Relaxed structures: Sb3V on amorphous SiO2

The learned potential PET-MAD made the oxide and the electrode by melting and quenching. DFT then relaxed the atoms toward forces of 0.1 eV/Å.

A periodic stack of oxide and electrode (O68Sb36Si34V12), relaxed in r2SCAN:
150
Lattice="10.5 0 0 0 10.5 0 0 0 27.0109" pbc="T T T"
O 6.353 6.765 0.128
O 4.722 4.661 0.383
Si 2.948 7.748 0.403
Si 4.603 3.099 0.783
O 8.787 3.215 0.847
O 6.119 2.542 0.906
Si 10.157 4.113 0.917
O 6.524 9.343 0.962
Si 5.304 6.003 1.083
O 0.995 3.248 1.211
O 4.081 7.036 1.315
O 2.107 8.779 1.305
Si 7.559 2.511 1.662
O 1.89 0.9 1.827
O 7.933 0.952 1.872
O 3.6 2.974 2.06
O 9.909 5.168 2.12
Si 2.045 2.471 2.165
Si 7.27 10.018 2.225
O 6.122 5.579 2.413
Si 1.843 9.899 2.424
O 8.404 8.957 2.65
O 7.28 3.262 3.077
O 0.396 9.614 3.062
O 6.208 10.244 3.423
Si 6.809 4.724 3.607
Si 9.668 8.757 3.634
O 2.983 9.821 3.566
O 1.667 2.796 3.7
Si 9.732 5.649 3.651
O 10.068 7.215 3.736
O 8.186 5.42 4.135
O 4.123 6.787 4.255
O 0.349 4.925 4.58
O 9.768 1.31 4.666
O 5.641 4.589 4.746
Si 1.505 3.85 4.914
Si 5.966 10.198 5.021
O 9.214 9.264 5.108
Si 3.09 10.18 5.137
O 2.956 4.514 5.24
Si 4.301 5.416 5.17
O 4.538 0.433 5.349
O 5.776 8.636 5.477
Si 8.886 0.266 5.623
O 1.772 0.49 5.579
Si 4.428 7.727 5.593
O 7.27 0.393 5.739
Si 0.447 1.4 5.858
O 3.203 8.746 5.92
O 0.953 2.914 6.135
O 4.556 6.362 6.524
O 9.86 0.669 6.906
Sb 1.889 0.541 8.788
Sb 8.07 6.537 8.875
Sb 0.313 8.22 9.183
Sb 4.479 9.734 9.182
Sb 5.272 2.179 9.363
Sb 2.877 6.999 9.543
Sb 2.543 3.364 10.105
Sb 9.351 4.257 10.258
Sb 7.404 8.681 10.687
Sb 6.273 4.997 10.781
V 3.412 0.818 11.115
Sb 0.611 0.906 11.281
Sb 6.802 1.36 11.627
Sb 2.922 8.668 11.867
Sb 10.123 8.626 11.975
V 4.776 3.152 12.171
V 2.344 2.488 12.684
V 7.799 3.804 12.659
Sb 9.972 5.699 12.705
Sb 5.578 7.729 12.695
Sb 3.041 5.158 12.792
Sb 10.118 2.721 13.414
V 5.716 5.068 13.443
Sb 4.362 0.813 13.587
V 1.122 4.616 14.66
Sb 6.768 2.856 14.786
V 3.999 3.338 14.772
V 8.429 4.921 14.849
V 5.667 9.402 14.897
Sb 8.015 10.447 15.226
Sb 1.785 1.615 15.349
Sb 6.642 6.829 15.438
Sb 10.287 6.9 15.548
Sb 3.264 5.819 15.798
Sb 3.368 8.869 16.105
V 5.404 1.014 16.161
V 5.487 4.49 16.316
Sb 9.909 3.178 16.469
V 6.065 9.401 17.098
Sb 3.512 2.835 17.517
Sb 0.989 5.278 17.569
Sb 8.758 9.631 17.966
Sb 7.603 5.097 18.091
Sb 7.18 1.57 18.31
Sb 4.234 8.065 18.836
Sb 4.883 5.002 19.024
Sb 4.658 0.591 19.054
Sb 7.081 7.774 19.277
O 10.088 7.032 19.973
O 0.41 1.624 20.515
O 10.437 4.398 20.751
O 1.149 9.389 20.863
Si 0.125 8.119 21.114
Si 9.932 5.874 21.181
Si 10.305 2.895 21.374
Si 1.045 0.433 21.469
O 8.755 2.59 21.613
O 9.258 8.774 21.688
O 8.438 5.746 21.827
O 2.393 1.157 22.055
O 0.425 6.827 22.137
O 6.202 2.474 22.262
O 3.261 6.445 22.31
O 7.841 0.236 22.485
Si 7.685 1.828 22.534
O 6.062 6.902 22.538
O 0.013 0.276 22.727
O 0.627 2.942 22.782
O 3.04 3.842 22.777
Si 9.164 9.887 22.842
Si 2.166 2.483 23.019
Si 7.375 6.059 23.026
Si 4.564 7.005 23.163
Si 2.958 5.304 23.494
O 6.748 4.731 23.681
O 4.293 8.521 23.652
Si 6.329 3.196 23.755
O 7.699 2.344 24.107
O 8.166 6.825 24.195
O 4.28 5.856 24.338
O 9.144 9.262 24.307
O 2.527 1.999 24.512
O 1.678 5.326 24.492
O 5.047 2.883 24.646
O 4.481 0.293 24.973
Si 9.076 7.836 25.055
Si 4.596 9.196 25.092
Si 3.977 1.797 25.197
O 0.041 7.221 25.257
O 6.112 8.795 25.474
Si 0.925 5.982 25.785
O 3.587 8.611 26.203
O 10.461 4.903 26.537
O 8.427 8.137 26.503
O 3.817 2.168 26.741
O 2.005 6.572 26.831
Si 6.849 8.263 26.811

A periodic stack of oxide and electrode (O68Sb36Si34V12), relaxed in r2SCAN:
150
Lattice="10.5 0 0 0 10.5 0 0 0 28.0211" pbc="T T T"
O 5.317 2.114 0.118
O 8.253 8.91 0.846
Si 9.647 8.082 0.922
Si 6.779 9.501 1.08
O 3.314 0.815 1.168
O 0.139 9.172 1.544
Si 5.92 1.954 1.608
O 6.7 0.538 1.691
O 9.903 6.735 1.817
O 6.558 3.396 2.126
O 6.177 8.408 2.082
O 1.105 0.869 2.28
O 4.266 4.995 2.419
O 2.065 6.612 2.37
Si 2.673 1.22 2.632
O 4.647 2.228 2.698
Si 0.131 10.214 2.755
Si 0.539 6.207 2.869
Si 5.187 3.789 2.997
O 0.504 4.599 3.071
O 9.174 0.313 3.235
Si 3.427 6.2 3.168
O 2.264 2.665 3.33
O 4.452 7.386 3.553
Si 5.953 7.987 3.597
O 3.256 0.137 3.72
Si 0.935 3.339 4.008
O 0.738 9.497 4.068
O 10.057 2.517 4.268
O 0.179 6.846 4.309
O 7 6.932 4.302
O 5.399 4.091 4.545
O 6.166 9.336 4.48
Si 9.091 1.248 4.586
O 2.876 5.719 4.586
O 7.542 1.662 4.957
Si 3.532 0.141 5.323
O 4.656 1.345 5.453
O 1.492 3.731 5.497
Si 0.63 9.908 5.627
O 9.834 0.4 5.787
Si 2.367 5.021 5.926
Si 7.338 6.752 5.91
Si 0.046 6.974 5.908
O 2.037 0.167 6.018
Si 6.215 1.566 5.959
Si 5.908 9.335 6.096
O 4.268 9.384 6.104
Si 5.378 4.33 6.152
O 8.945 6.626 6.213
O 6.455 5.502 6.449
O 0.361 8.501 6.399
O 3.821 4.634 6.648
O 1.23 6.029 6.59
O 6.676 8.043 6.685
O 6.504 0.184 6.783
O 6.063 2.973 6.759
Sb 1.776 2.623 9.246
Sb 4.724 1.774 9.633
Sb 9.597 7.57 9.755
Sb 9.062 3.817 9.917
Sb 5.535 4.708 9.85
Sb 1.479 5.945 10.094
Sb 3.222 9.617 10.109
V 7.634 6.012 10.707
Sb 0.452 0.533 10.825
Sb 5.85 8.177 10.906
Sb 7.488 1.498 10.979
V 3.261 4.16 11.144
V 3.235 7.399 11.599
V 2.977 1.588 11.695
V 0.902 3.626 11.705
V 9.77 5.568 11.861
V 5.279 2.757 12.238
V 7.421 4.184 12.179
V 5.02 5.699 12.227
Sb 0.509 7.923 12.339
V 2.332 9.773 12.7
Sb 2.282 5.546 13.334
Sb 7.652 6.778 13.28
Sb 0.903 1.541 13.573
V 3.323 3.131 13.557
Sb 4.442 0.595 13.705
Sb 4.759 8.102 13.695
Sb 7.731 1.841 13.793
Sb 9.52 4.2 14.098
Sb 5.481 4.592 14.544
Sb 2.003 8.68 15.311
V 5.534 2.159 15.513
Sb 2.791 2.287 16.246
Sb 6.516 6.671 16.719
Sb 6.523 10.147 16.715
Sb 2.037 5.331 16.851
Sb 7.438 3.778 17.08
Sb 9.737 6.705 17.302
Sb 0.293 9.381 17.499
Sb 3.577 9.447 17.548
Sb 9.954 2.098 17.696
Sb 4.808 2.8 18.271
Sb 4.179 6.588 18.378
Sb 1.17 3.861 19.206
Sb 6.007 0.402 19.436
Sb 7.288 4.218 19.952
Sb 9.707 5.771 20.016
Sb 8.515 1.69 20.192
O 9.565 9.277 20.653
O 1.923 8.475 21.218
O 7.47 7.813 21.483
Si 0.498 9.191 21.526
O 0.908 0.249 21.7
O 4.716 8.31 21.749
O 3.146 6.282 21.942
Si 8.683 8.797 21.982
Si 3.153 7.891 22.107
O 5.72 5.899 22.211
Si 6.062 7.498 22.26
O 1.493 2.628 22.622
O 10.141 8.435 22.741
Si 4.267 5.506 22.836
O 3.77 3.977 22.862
Si 0.998 1.144 23.018
O 7.938 9.758 23.09
Si 2.329 3.658 23.551
O 2.903 8.217 23.689
O 6.338 7.884 23.81
O 1.466 5.005 23.888
O 10.158 1.084 23.993
O 1.911 0.404 24.185
O 4.29 6.117 24.35
Si 7.236 9.091 24.416
O 2.621 2.955 24.968
Si 3.473 7.382 24.979
Si 0.608 0.442 25.204
O 10.343 6.694 25.158
O 6.224 10.058 25.234
Si 1.105 5.683 25.339
O 8.358 8.458 25.397
O 0.221 9.477 25.738
O 2.294 6.678 25.842
Si 9.861 8.086 25.874
O 4.305 8.363 25.95
O 0.78 1.602 26.34
Si 1.735 2.94 26.322
O 0.959 4.389 26.364
Si 5.104 9.707 26.376
O 4.037 0.413 26.635
O 9.957 7.677 27.428
O 2.818 2.72 27.495
O 5.917 9.459 27.748
Si 3.836 1.504 27.827
